Relaxed surfaces of AgAu2Al3O6 (C2/m)

Miller indices refer to the conventional cell with roughly a = 15.0 Å, b = 2.9 Å, c = 6.3 Å, beta = 105.2°. A slab's termination, or an adsorbate's site, needn't be the most stable one. Unless it was free, the lattice is the bulk crystal's, which may come from another functional.

A (100) slab (2 Ag, 6 Al, 4 Au and 12 O atoms), relaxed in r2SCAN:
24
Lattice="2.8939 0 0 0 6.3358 0 0 0 27.6017" pbc="T T F"
O 0 3.068 7.287
Au 0 5.11 7.67
Al 1.447 2.105 7.876
O 0 0.811 8.19
O 1.447 2.355 9.675
Ag 1.447 4.448 10.14
Al 0 1.242 10.189
O 1.447 0.154 10.75
O 0 1.75 12.071
Al 1.447 0.605 12.59
Au 0 3.776 12.573
O 0 5.792 13.133
O 1.447 1.036 14.469
Au 1.447 3.052 15.028
Al 0 6.223 15.012
O 1.447 5.077 15.531
O 0 0.338 16.852
Al 1.447 5.586 17.413
Ag 0 2.38 17.462
O 0 4.472 17.926
O 1.447 6.017 19.412
Al 0 4.722 19.726
Au 1.447 1.718 19.931
O 1.447 3.759 20.315
